Relaxed structures from a DFT study of these cases:
- GaCl3 adsorbed on a full inhibitor layer of aniline (bound by aniline → C6H6N* + ½ H2; 2.6 per nm²) on bare Mo(110)
- the reaction GaCl3 → GaCl2* + Cl* at a full inhibitor layer of aniline (bound by aniline → C6H6N* + ½ H2; 2.6 per nm²) on bare Mo(110)
- the reaction [C6H5N]H* + GaCl3 → [C6H5N]GaCl2* + HCl at a full inhibitor layer of aniline (bound by aniline → C6H6N* + ½ H2; 2.6 per nm²) on bare Mo(110)
- GaCl3 adsorbed on a full inhibitor layer of aniline (bound by aniline → C6H6N* + ½ H2; 2.6 per nm²), less one molecule per cell, on bare Mo(110)
- the reaction GaCl3 → GaCl2* + Cl* at a full inhibitor layer of aniline (bound by aniline → C6H6N* + ½ H2; 2.6 per nm²), less one molecule per cell, on bare Mo(110)

They can include metastable forms and reference structures, such as a clean host or a free molecule. Learned potentials proposed many of the starting structures, and made any amorphous part.

A slab (C24Cl3GaH24Mo88N4), relaxed in r2SCAN+rVV10 with the first 44 atoms held:
144
Lattice="12.9631 0 0 -6.1003 11.8623 0 0 0 25" pbc="T T F"
Mo 6.482 0 6
Mo 9.15 0.539 6
Mo 11.819 1.078 6
Mo 1.525 1.618 6
Mo 4.194 2.157 6
Mo 6.863 2.696 6
Mo 9.532 3.235 6
Mo -0.762 3.774 6
Mo 1.906 4.314 6
Mo 4.575 4.853 6
Mo 7.244 5.392 6
Mo -3.05 5.931 6
Mo -0.381 6.47 6
Mo 2.288 7.01 6
Mo 4.957 7.549 6
Mo 7.625 8.088 6
Mo -2.669 8.627 6
Mo 0 9.166 6
Mo 2.669 9.706 6
Mo 5.338 10.245 6
Mo -4.957 10.784 6
Mo -2.288 11.323 6
Mo 0 0 8.223
Mo 2.669 0.539 8.223
Mo 5.338 1.078 8.223
Mo 8.007 1.618 8.223
Mo 10.676 2.157 8.223
Mo 0.381 2.696 8.223
Mo 3.05 3.235 8.223
Mo 5.719 3.774 8.223
Mo 8.388 4.314 8.223
Mo -1.906 4.853 8.223
Mo 0.763 5.392 8.223
Mo 3.431 5.931 8.223
Mo 6.1 6.47 8.223
Mo 8.769 7.01 8.223
Mo -1.525 7.549 8.223
Mo 1.144 8.088 8.223
Mo 3.813 8.627 8.223
Mo 6.482 9.166 8.223
Mo -3.813 9.706 8.223
Mo -1.144 10.245 8.223
Mo 1.525 10.784 8.223
Mo 4.194 11.323 8.223
Mo 11.82 1.063 10.436
Mo 1.516 1.599 10.371
Mo 6.867 2.681 10.44
Mo 9.535 3.232 10.439
Mo 4.586 4.854 10.431
Mo 2.289 6.996 10.437
Mo 4.949 7.528 10.378
Mo 0.009 9.167 10.437
Mo -4.944 10.784 10.436
Mo 6.472 0.041 10.468
Mo 9.172 0.539 10.515
Mo 4.184 2.154 10.479
Mo -0.792 3.801 10.453
Mo 1.917 4.313 10.472
Mo 7.235 5.407 10.457
Mo -3.058 5.964 10.455
Mo -0.358 6.473 10.506
Mo 7.623 8.088 10.479
Mo -2.676 8.622 10.456
Mo 2.64 9.733 10.456
Mo 5.346 10.239 10.468
Mo -2.299 11.337 10.459
Mo 0.499 2.655 12.529
Mo 8.453 4.299 12.539
Mo 3.923 8.589 12.53
Mo -1.083 10.224 12.546
Mo 2.707 0.557 12.614
Mo 3.03 3.256 12.581
Mo 5.638 3.755 12.634
Mo -1.854 4.83 12.599
Mo 3.441 5.925 12.646
Mo 6.139 6.478 12.615
Mo 6.442 9.179 12.576
Mo 1.579 10.761 12.609
Mo -6.096 11.854 12.626
Mo 7.984 1.695 12.738
Mo 10.758 2.135 12.705
Mo 0.712 5.439 12.75
Mo -1.526 7.611 12.718
Mo 1.229 8.066 12.706
Mo -3.904 9.69 12.668
Mo 5.332 1.029 12.788
Mo 8.772 6.977 12.785
Mo 4.143 11.377 12.762
N 7.367 5.863 14.331
N -2.161 11.775 14.31
N -0.691 4.622 14.384
C -2.417 10.349 14.448
N 2.75 10.544 14.39
C 7.081 4.445 14.476
C -0.622 3.197 14.554
C 2.827 9.118 14.561
H -4.596 10.514 14.56
C 0.792 1.163 14.682
C 0.699 2.618 14.688
C 8.17 3.498 14.69
C 4.25 7.09 14.729
C -4.016 8.42 14.725
C 4.149 8.544 14.702
C -1.325 9.433 14.707
C 12.607 0.329 14.847
C 11.295 0.955 14.803
C 6.567 1.614 14.85
C 11.168 2.396 14.849
C 5.479 2.582 14.819
C 5.748 3.997 14.799
C 1.79 6.869 14.798
C -2.894 7.5 14.836
C 1.654 8.312 14.848
C 7.921 2.1 14.941
C 3.105 6.252 14.87
C -1.557 8.021 14.919
C -3.748 9.885 14.943
H 1.735 0.775 15.054
H 9.095 3.93 15.055
H 5.201 6.707 15.084
H -0.415 9.869 15.1
H 3.952 0.361 15.233
H 1.469 3.195 15.197
H -0.904 5.134 15.24
H 7.428 6.32 15.244
H 8.014 8.12 15.195
H 4.923 9.134 15.191
H 10.503 0.391 15.289
H 6.372 0.657 15.323
H 4.532 2.3 15.269
H 5.055 4.674 15.273
H 0.991 6.299 15.265
H -3.063 6.544 15.319
H 2.551 11.052 15.251
H 10.373 2.84 15.43
H 3.191 5.318 15.414
H 0.862 8.747 15.44
H 6.598 11.278 15.424
H -0.839 7.475 15.517
H 8.629 1.549 15.55
Ga -3.939 10.168 16.978
Cl 6.922 9.672 17.386
Cl 2.741 0.369 17.466
Cl -2.624 8.791 18.011

A slab (C24Cl3GaH24Mo88N4), relaxed in r2SCAN+rVV10 with the first 44 atoms held:
144
Lattice="12.9631 0 0 -6.1003 11.8623 0 0 0 25" pbc="T T F"
Mo 6.482 0 6
Mo 9.15 0.539 6
Mo 11.819 1.078 6
Mo 1.525 1.618 6
Mo 4.194 2.157 6
Mo 6.863 2.696 6
Mo 9.532 3.235 6
Mo -0.762 3.774 6
Mo 1.906 4.314 6
Mo 4.575 4.853 6
Mo 7.244 5.392 6
Mo -3.05 5.931 6
Mo -0.381 6.47 6
Mo 2.288 7.01 6
Mo 4.957 7.549 6
Mo 7.625 8.088 6
Mo -2.669 8.627 6
Mo 0 9.166 6
Mo 2.669 9.706 6
Mo 5.338 10.245 6
Mo -4.957 10.784 6
Mo -2.288 11.323 6
Mo 0 0 8.223
Mo 2.669 0.539 8.223
Mo 5.338 1.078 8.223
Mo 8.007 1.618 8.223
Mo 10.676 2.157 8.223
Mo 0.381 2.696 8.223
Mo 3.05 3.235 8.223
Mo 5.719 3.774 8.223
Mo 8.388 4.314 8.223
Mo -1.906 4.853 8.223
Mo 0.763 5.392 8.223
Mo 3.431 5.931 8.223
Mo 6.1 6.47 8.223
Mo 8.769 7.01 8.223
Mo -1.525 7.549 8.223
Mo 1.144 8.088 8.223
Mo 3.813 8.627 8.223
Mo 6.482 9.166 8.223
Mo -3.813 9.706 8.223
Mo -1.144 10.245 8.223
Mo 1.525 10.784 8.223
Mo 4.194 11.323 8.223
Mo 6.48 0.01 10.445
Mo 1.524 1.619 10.403
Mo 4.216 2.138 10.443
Mo 6.872 2.677 10.442
Mo 9.546 3.226 10.428
Mo 4.575 4.857 10.421
Mo 4.926 7.548 10.418
Mo -2.675 8.611 10.436
Mo -0.005 9.167 10.403
Mo -4.928 10.797 10.42
Mo 9.176 0.522 10.483
Mo 11.841 1.067 10.471
Mo -0.784 3.784 10.494
Mo 1.887 4.311 10.472
Mo 7.227 5.411 10.46
Mo 9.883 5.952 10.474
Mo -0.389 6.457 10.489
Mo 2.276 7 10.469
Mo 7.612 8.084 10.479
Mo 2.681 9.73 10.464
Mo 5.356 10.24 10.46
Mo -2.298 11.345 10.462
Mo 1.186 8.09 12.549
Mo 6.438 9.187 12.53
Mo -1.059 10.228 12.528
Mo 2.768 0.537 12.641
Mo 7.932 1.67 12.599
Mo 3.071 3.252 12.591
Mo 5.653 3.824 12.61
Mo 8.436 4.265 12.622
Mo -1.928 4.875 12.618
Mo 3.412 5.951 12.612
Mo 6.062 6.487 12.621
Mo 3.892 8.639 12.59
Mo -3.877 9.699 12.633
Mo 1.582 10.703 12.621
Mo 6.862 11.85 12.585
Mo 5.376 1.059 12.749
Mo 10.694 2.196 12.696
Mo 0.668 5.358 12.728
Mo -1.558 7.616 12.705
Mo 0.563 2.583 12.75
Mo 8.698 7.022 12.826
Mo 4.198 11.443 12.822
N -2.016 11.742 14.273
N -0.752 4.591 14.352
N 7.163 6.225 14.404
N 2.702 10.95 14.445
C -0.845 3.158 14.457
C 6.993 4.807 14.548
Cl 1.812 6.716 14.483
C -2.307 10.334 14.476
C 0.331 0.959 14.626
H 4.679 9.146 14.58
C 6.722 1.929 14.722
C 8.028 2.57 14.747
C -1.244 9.342 14.68
C 12.009 0.244 14.751
C 5.567 2.796 14.802
C 8.165 4.016 14.802
C 5.699 4.216 14.803
C -2.943 7.537 14.844
C -3.991 8.55 14.821
C -3.657 9.95 14.795
C 10.84 1.091 14.898
C 0.361 2.414 14.916
C 10.903 2.518 14.862
C -1.568 7.959 14.918
H 2.326 11.777 14.902
H -0.277 9.683 15.039
H 1.169 0.466 15.11
Ga 2.409 3.24 15.071
H 4.018 0.397 15.164
H 4.89 4.831 15.182
H -0.732 5.083 15.245
H 6.65 1.002 15.289
H 8.756 2.005 15.305
H 4.686 2.383 15.267
H -3.174 6.582 15.302
H 6.972 6.741 15.261
H 8.03 8.322 15.303
H -4.302 10.654 15.3
H 5.915 11.191 15.337
H 10.181 3.11 15.395
H 8.957 4.484 15.378
C 3.89 9.018 15.352
C 2.86 9.957 15.436
H 10.031 0.676 15.478
H -0.853 7.358 15.47
H 0.566 2.651 15.968
H 4.844 7.305 16.215
C 4.049 8.036 16.323
C 2.004 9.902 16.543
Cl 2.958 1.528 16.637
H 1.205 10.633 16.636
Cl 2.052 4.669 16.778
C 3.194 7.985 17.414
C 2.176 8.929 17.518
H 3.308 7.214 18.163
H 1.503 8.904 18.366

A slab (C24Cl2GaH23Mo88N4), relaxed in r2SCAN+rVV10 with the first 44 atoms held:
142
Lattice="12.9631 0 0 -6.1003 11.8623 0 0 0 25" pbc="T T F"
Mo 6.482 0 6
Mo 9.15 0.539 6
Mo 11.819 1.078 6
Mo 1.525 1.618 6
Mo 4.194 2.157 6
Mo 6.863 2.696 6
Mo 9.532 3.235 6
Mo -0.762 3.774 6
Mo 1.906 4.314 6
Mo 4.575 4.853 6
Mo 7.244 5.392 6
Mo -3.05 5.931 6
Mo -0.381 6.47 6
Mo 2.288 7.01 6
Mo 4.957 7.549 6
Mo 7.625 8.088 6
Mo -2.669 8.627 6
Mo 0 9.166 6
Mo 2.669 9.706 6
Mo 5.338 10.245 6
Mo -4.957 10.784 6
Mo -2.288 11.323 6
Mo 0 0 8.223
Mo 2.669 0.539 8.223
Mo 5.338 1.078 8.223
Mo 8.007 1.618 8.223
Mo 10.676 2.157 8.223
Mo 0.381 2.696 8.223
Mo 3.05 3.235 8.223
Mo 5.719 3.774 8.223
Mo 8.388 4.314 8.223
Mo -1.906 4.853 8.223
Mo 0.763 5.392 8.223
Mo 3.431 5.931 8.223
Mo 6.1 6.47 8.223
Mo 8.769 7.01 8.223
Mo -1.525 7.549 8.223
Mo 1.144 8.088 8.223
Mo 3.813 8.627 8.223
Mo 6.482 9.166 8.223
Mo -3.813 9.706 8.223
Mo -1.144 10.245 8.223
Mo 1.525 10.784 8.223
Mo 4.194 11.323 8.223
Mo 11.822 1.066 10.435
Mo 1.515 1.601 10.38
Mo 6.867 2.682 10.441
Mo 9.538 3.236 10.446
Mo 4.588 4.855 10.431
Mo 2.29 6.994 10.437
Mo 4.948 7.528 10.378
Mo -2.666 8.613 10.434
Mo 0.003 9.163 10.434
Mo -4.944 10.787 10.429
Mo 6.474 0.044 10.461
Mo 9.172 0.539 10.514
Mo 4.185 2.157 10.475
Mo -0.793 3.801 10.461
Mo 1.914 4.31 10.477
Mo 7.234 5.406 10.457
Mo -3.054 5.973 10.469
Mo -0.358 6.467 10.518
Mo 7.618 8.086 10.475
Mo 2.64 9.731 10.453
Mo 5.348 10.24 10.469
Mo -2.3 11.341 10.454
Mo 8.458 4.297 12.539
Mo 3.934 8.591 12.538
Mo -1.07 10.224 12.528
Mo 2.708 0.549 12.608
Mo 0.496 2.659 12.551
Mo 3.03 3.253 12.58
Mo 5.637 3.761 12.63
Mo -1.851 4.836 12.637
Mo 3.441 5.922 12.646
Mo 6.142 6.477 12.612
Mo 6.466 9.18 12.575
Mo -3.887 9.698 12.626
Mo 1.572 10.763 12.601
Mo -6.093 11.847 12.634
Mo 7.979 1.696 12.745
Mo 10.756 2.131 12.706
Mo -1.545 7.622 12.739
Mo 1.231 8.075 12.701
Mo 4.135 11.369 12.748
Mo 5.328 1.028 12.793
Mo 0.707 5.445 12.754
Mo 8.769 6.958 12.779
N 7.371 5.858 14.331
N -2.17 11.821 14.337
N 2.726 10.539 14.387
C -0.671 3.134 14.545
C 7.079 4.439 14.475
N -0.769 4.58 14.469
C -2.446 10.4 14.479
C 2.8 9.114 14.555
C 0.785 1.129 14.714
C 0.667 2.582 14.709
C 8.161 3.477 14.674
C 1.777 6.86 14.74
C 4.235 7.089 14.729
C 4.123 8.542 14.706
C -1.358 9.45 14.681
C 11.288 0.872 14.773
C 6.537 1.61 14.844
C 11.129 2.311 14.847
C 5.46 2.593 14.813
C 5.745 4.004 14.799
C -2.981 7.57 14.811
C 1.626 8.304 14.83
C -4.06 8.548 14.806
C -3.781 9.956 14.796
C 12.613 0.272 14.853
C 7.898 2.082 14.937
C 3.093 6.244 14.857
C -1.616 8.043 14.914
H 9.087 3.897 15.046
H 1.742 0.754 15.065
H 5.188 6.708 15.084
H -0.431 9.871 15.053
H 10.494 0.288 15.23
H 3.955 0.421 15.249
H 4.502 2.325 15.249
H 1.406 3.179 15.24
H 0.979 6.283 15.196
H 7.457 6.305 15.247
H 7.949 8.266 15.241
H 4.891 9.142 15.19
H 2.515 11.051 15.244
H 6.335 0.655 15.317
H 5.049 4.689 15.257
H -3.188 6.618 15.284
H -4.48 10.638 15.251
H 10.325 2.731 15.436
H 3.164 5.323 15.427
H 0.835 8.722 15.439
H 6.609 11.204 15.402
H 8.597 1.531 15.557
H -0.922 7.507 15.565
Ga -1.003 5.043 16.266
Cl 10.096 5.058 17.349
Cl 0.66 5.029 17.626

A slab (C18Cl3GaH18Mo88N3), relaxed in r2SCAN+rVV10 with the first 44 atoms held:
131
Lattice="12.9631 0 0 -6.1003 11.8623 0 0 0 25" pbc="T T F"
Mo 6.482 0 6
Mo 9.15 0.539 6
Mo 11.819 1.078 6
Mo 1.525 1.618 6
Mo 4.194 2.157 6
Mo 6.863 2.696 6
Mo 9.532 3.235 6
Mo -0.762 3.774 6
Mo 1.906 4.314 6
Mo 4.575 4.853 6
Mo 7.244 5.392 6
Mo -3.05 5.931 6
Mo -0.381 6.47 6
Mo 2.288 7.01 6
Mo 4.957 7.549 6
Mo 7.625 8.088 6
Mo -2.669 8.627 6
Mo 0 9.166 6
Mo 2.669 9.706 6
Mo 5.338 10.245 6
Mo -4.957 10.784 6
Mo -2.288 11.323 6
Mo 0 0 8.223
Mo 2.669 0.539 8.223
Mo 5.338 1.078 8.223
Mo 8.007 1.618 8.223
Mo 10.676 2.157 8.223
Mo 0.381 2.696 8.223
Mo 3.05 3.235 8.223
Mo 5.719 3.774 8.223
Mo 8.388 4.314 8.223
Mo -1.906 4.853 8.223
Mo 0.763 5.392 8.223
Mo 3.431 5.931 8.223
Mo 6.1 6.47 8.223
Mo 8.769 7.01 8.223
Mo -1.525 7.549 8.223
Mo 1.144 8.088 8.223
Mo 3.813 8.627 8.223
Mo 6.482 9.166 8.223
Mo -3.813 9.706 8.223
Mo -1.144 10.245 8.223
Mo 1.525 10.784 8.223
Mo 4.194 11.323 8.223
Mo 1.526 1.569 10.403
Mo 6.868 2.701 10.434
Mo 4.582 4.857 10.425
Mo 9.901 5.951 10.413
Mo 4.974 7.536 10.428
Mo 0.002 9.192 10.431
Mo 6.48 0.043 10.455
Mo 9.173 0.542 10.525
Mo 11.812 1.051 10.45
Mo 4.185 2.168 10.462
Mo 9.543 3.237 10.457
Mo -0.773 3.803 10.458
Mo 1.908 4.305 10.471
Mo 7.224 5.388 10.454
Mo -0.364 6.476 10.485
Mo 2.295 6.998 10.462
Mo 7.61 8.085 10.454
Mo -2.667 8.625 10.454
Mo 2.658 9.727 10.48
Mo 5.325 10.233 10.493
Mo -4.961 10.751 10.458
Mo -2.273 11.326 10.461
Mo 0.479 2.676 12.513
Mo 8.508 4.285 12.533
Mo 2.647 0.533 12.574
Mo 3.015 3.275 12.561
Mo 5.617 3.789 12.629
Mo -1.846 4.865 12.645
Mo 3.388 5.971 12.607
Mo 6.222 6.416 12.621
Mo 8.832 6.993 12.552
Mo -1.567 7.573 12.556
Mo 3.919 8.563 12.648
Mo -3.821 9.693 12.581
Mo -1.141 10.29 12.556
Mo 1.515 10.799 12.61
Mo 5.32 1.077 12.675
Mo 7.977 1.724 12.746
Mo 10.771 2.121 12.731
Mo 1.09 8.154 12.671
Mo 6.533 9.114 12.698
Mo 6.844 11.816 12.676
Mo 4.113 11.359 12.784
Mo 0.765 5.511 12.858
N -0.661 4.62 14.419
N 2.623 10.643 14.413
C 0.898 1.185 14.615
C -0.574 3.197 14.568
H 8.159 5.885 14.623
C 2.502 9.224 14.587
C 0.769 2.644 14.658
C 8.02 3.459 14.683
C 6.89 4.388 14.682
C 3.667 7.041 14.674
C 11.401 0.939 14.833
C 6.472 1.536 14.8
C 5.355 2.467 14.766
N 7.135 5.806 14.757
C 2.38 6.327 14.774
C 3.728 8.493 14.791
C 12.726 0.339 14.86
H 1.873 0.789 14.935
C 7.815 2.039 14.929
C 11.23 2.377 14.874
C 5.579 3.889 14.868
C 1.167 7.139 14.861
C 1.241 8.578 14.855
H 4.399 2.112 15.139
H 8.949 3.879 15.066
H 4.5 6.532 15.145
H 6.274 0.545 15.2
H 1.533 3.233 15.164
H 2.364 11.185 15.235
H 10.616 0.344 15.296
H 4.808 4.524 15.281
H -0.952 5.102 15.269
Cl 7.125 8.914 15.318
H 0.415 9.158 15.25
H 10.409 2.812 15.431
H 2.397 5.428 15.384
H 0.313 6.717 15.376
H 4.51 8.963 15.374
H 6.765 11.29 15.423
H 8.52 1.52 15.569
Ga 7.098 6.888 16.369
Cl 9.057 6.641 17.259
Cl 5.436 6.678 17.702

A slab (C18Cl3GaH18Mo88N3), relaxed in r2SCAN+rVV10 with the first 44 atoms held:
131
Lattice="12.9631 0 0 -6.1003 11.8623 0 0 0 25" pbc="T T F"
Mo 6.482 0 6
Mo 9.15 0.539 6
Mo 11.819 1.078 6
Mo 1.525 1.618 6
Mo 4.194 2.157 6
Mo 6.863 2.696 6
Mo 9.532 3.235 6
Mo -0.762 3.774 6
Mo 1.906 4.314 6
Mo 4.575 4.853 6
Mo 7.244 5.392 6
Mo -3.05 5.931 6
Mo -0.381 6.47 6
Mo 2.288 7.01 6
Mo 4.957 7.549 6
Mo 7.625 8.088 6
Mo -2.669 8.627 6
Mo 0 9.166 6
Mo 2.669 9.706 6
Mo 5.338 10.245 6
Mo -4.957 10.784 6
Mo -2.288 11.323 6
Mo 0 0 8.223
Mo 2.669 0.539 8.223
Mo 5.338 1.078 8.223
Mo 8.007 1.618 8.223
Mo 10.676 2.157 8.223
Mo 0.381 2.696 8.223
Mo 3.05 3.235 8.223
Mo 5.719 3.774 8.223
Mo 8.388 4.314 8.223
Mo -1.906 4.853 8.223
Mo 0.763 5.392 8.223
Mo 3.431 5.931 8.223
Mo 6.1 6.47 8.223
Mo 8.769 7.01 8.223
Mo -1.525 7.549 8.223
Mo 1.144 8.088 8.223
Mo 3.813 8.627 8.223
Mo 6.482 9.166 8.223
Mo -3.813 9.706 8.223
Mo -1.144 10.245 8.223
Mo 1.525 10.784 8.223
Mo 4.194 11.323 8.223
Mo 11.813 1.055 10.443
Mo 1.538 1.578 10.393
Mo 6.868 2.688 10.429
Mo 9.541 3.231 10.426
Mo 4.585 4.86 10.419
Mo 4.951 7.546 10.39
Mo 0.012 9.161 10.408
Mo -2.275 11.327 10.445
Mo 6.481 0.048 10.452
Mo 9.169 0.543 10.505
Mo 4.195 2.169 10.468
Mo -0.777 3.802 10.459
Mo 1.914 4.307 10.461
Mo 7.232 5.42 10.462
Mo -3.06 5.956 10.459
Mo -0.363 6.476 10.494
Mo 2.29 6.996 10.451
Mo 7.609 8.088 10.493
Mo -2.699 8.589 10.497
Mo 2.641 9.731 10.468
Mo 5.318 10.244 10.468
Mo -4.957 10.756 10.455
Mo 0.501 2.666 12.502
Mo 8.453 4.297 12.53
Mo -1.125 10.218 12.517
Mo 2.639 0.551 12.597
Mo 3.031 3.273 12.572
Mo 5.649 3.781 12.631
Mo -1.84 4.817 12.594
Mo 3.396 5.956 12.603
Mo 6.138 6.44 12.603
Mo -1.543 7.615 12.632
Mo 3.916 8.564 12.614
Mo 6.485 9.137 12.625
Mo 1.533 10.808 12.608
Mo 6.821 11.845 12.645
Mo 5.327 1.086 12.736
Mo 8.002 1.706 12.715
Mo 10.758 2.134 12.707
Mo 1.135 8.123 12.672
Mo -3.804 9.761 12.654
Mo 4.13 11.351 12.747
Mo 0.77 5.477 12.817
Mo 8.732 6.887 12.921
N -0.61 4.597 14.363
N 7.265 5.946 14.396
N 2.669 10.628 14.397
C -0.539 3.182 14.544
C 7.052 4.523 14.525
C 0.889 1.154 14.632
C 2.585 9.205 14.578
Ga -2.114 11.178 14.562
C 0.791 2.61 14.653
C 8.176 3.616 14.716
C 3.806 7.05 14.708
Cl 7.879 8.947 14.675
C 11.394 0.942 14.832
C 6.631 1.676 14.85
C 11.25 2.382 14.848
C 5.511 2.596 14.822
C 5.73 4.016 14.811
C 2.55 6.318 14.817
Cl -2.509 7.01 14.829
C 3.837 8.507 14.773
C 12.708 0.326 14.855
C 7.966 2.201 14.932
C 1.313 7.089 14.872
C 1.341 8.527 14.859
H 1.849 0.75 14.971
H 9.093 4.069 15.081
H 4.682 6.571 15.132
H 4.574 2.25 15.245
H 1.564 3.188 15.156
H -0.936 5.111 15.183
H 0.49 9.087 15.23
H 2.42 11.165 15.226
H 10.597 0.361 15.291
H 6.46 0.702 15.294
H 4.991 4.667 15.257
H 7.218 6.448 15.283
H 4.627 9.012 15.319
H 10.448 2.838 15.413
H 2.578 5.393 15.387
H 0.457 6.642 15.361
H 6.739 11.236 15.353
H 8.696 1.653 15.516
Cl -2.386 11.596 16.696

A slab (C18Cl3GaH18Mo88N3), relaxed in r2SCAN+rVV10 with the first 44 atoms held:
131
Lattice="12.9631 0 0 -6.1003 11.8623 0 0 0 25" pbc="T T F"
Mo 6.482 0 6
Mo 9.15 0.539 6
Mo 11.819 1.078 6
Mo 1.525 1.618 6
Mo 4.194 2.157 6
Mo 6.863 2.696 6
Mo 9.532 3.235 6
Mo -0.762 3.774 6
Mo 1.906 4.314 6
Mo 4.575 4.853 6
Mo 7.244 5.392 6
Mo -3.05 5.931 6
Mo -0.381 6.47 6
Mo 2.288 7.01 6
Mo 4.957 7.549 6
Mo 7.625 8.088 6
Mo -2.669 8.627 6
Mo 0 9.166 6
Mo 2.669 9.706 6
Mo 5.338 10.245 6
Mo -4.957 10.784 6
Mo -2.288 11.323 6
Mo 0 0 8.223
Mo 2.669 0.539 8.223
Mo 5.338 1.078 8.223
Mo 8.007 1.618 8.223
Mo 10.676 2.157 8.223
Mo 0.381 2.696 8.223
Mo 3.05 3.235 8.223
Mo 5.719 3.774 8.223
Mo 8.388 4.314 8.223
Mo -1.906 4.853 8.223
Mo 0.763 5.392 8.223
Mo 3.431 5.931 8.223
Mo 6.1 6.47 8.223
Mo 8.769 7.01 8.223
Mo -1.525 7.549 8.223
Mo 1.144 8.088 8.223
Mo 3.813 8.627 8.223
Mo 6.482 9.166 8.223
Mo -3.813 9.706 8.223
Mo -1.144 10.245 8.223
Mo 1.525 10.784 8.223
Mo 4.194 11.323 8.223
Mo 1.527 1.569 10.402
Mo 6.868 2.7 10.435
Mo 4.58 4.857 10.426
Mo 9.899 5.952 10.412
Mo 4.974 7.535 10.429
Mo 0.002 9.193 10.431
Mo 6.482 0.042 10.455
Mo 9.172 0.542 10.525
Mo 11.812 1.051 10.452
Mo 4.186 2.168 10.463
Mo 9.542 3.237 10.459
Mo -0.773 3.804 10.46
Mo 1.907 4.305 10.469
Mo 7.225 5.386 10.456
Mo -0.365 6.474 10.483
Mo 2.294 6.998 10.464
Mo 7.609 8.085 10.457
Mo -2.668 8.624 10.452
Mo 2.658 9.726 10.482
Mo 5.324 10.233 10.495
Mo -4.962 10.751 10.458
Mo -2.271 11.326 10.462
Mo 0.481 2.677 12.51
Mo 8.509 4.289 12.535
Mo 2.643 0.536 12.575
Mo 3.013 3.276 12.563
Mo 5.614 3.79 12.63
Mo -1.845 4.864 12.647
Mo 3.385 5.97 12.605
Mo 6.223 6.414 12.625
Mo 8.832 6.992 12.556
Mo -1.57 7.569 12.552
Mo 3.921 8.56 12.65
Mo -3.823 9.693 12.576
Mo -1.142 10.29 12.555
Mo 1.515 10.8 12.61
Mo 5.318 1.079 12.675
Mo 7.974 1.725 12.747
Mo 10.769 2.116 12.733
Mo 1.081 8.156 12.669
Mo 6.536 9.117 12.706
Mo 6.839 11.811 12.678
Mo 4.111 11.357 12.785
Mo 0.765 5.51 12.857
N -0.66 4.617 14.421
N 2.618 10.643 14.416
C 0.901 1.182 14.608
C -0.572 3.194 14.567
H 8.125 5.898 14.634
C 2.492 9.226 14.591
C 0.773 2.641 14.652
C 8.008 3.463 14.681
C 6.872 4.386 14.685
C 3.653 7.04 14.672
C 11.405 0.933 14.833
C 6.473 1.529 14.803
C 5.35 2.453 14.771
N 7.103 5.805 14.767
C 2.363 6.329 14.769
C 3.715 8.491 14.791
C 12.732 0.336 14.861
H 1.879 0.785 14.922
C 7.814 2.042 14.929
C 11.233 2.372 14.874
C 5.566 3.876 14.871
C 1.153 7.143 14.859
C 1.229 8.583 14.855
H 4.397 2.093 15.145
H 8.936 3.887 15.062
H 4.483 6.528 15.141
H 6.284 0.539 15.207
H 1.536 3.229 15.158
H 0.403 9.163 15.248
H 2.354 11.188 15.236
H 10.622 0.337 15.297
H 4.792 4.505 15.29
H -0.949 5.096 15.273
Cl 7.065 8.905 15.347
H 10.415 2.806 15.437
H 2.379 5.43 15.38
H 0.297 6.724 15.372
H 4.5 8.959 15.372
H 6.776 11.286 15.422
H 8.524 1.527 15.566
Ga 7.047 6.877 16.386
Cl 9.001 6.634 17.288
Cl 5.377 6.646 17.706
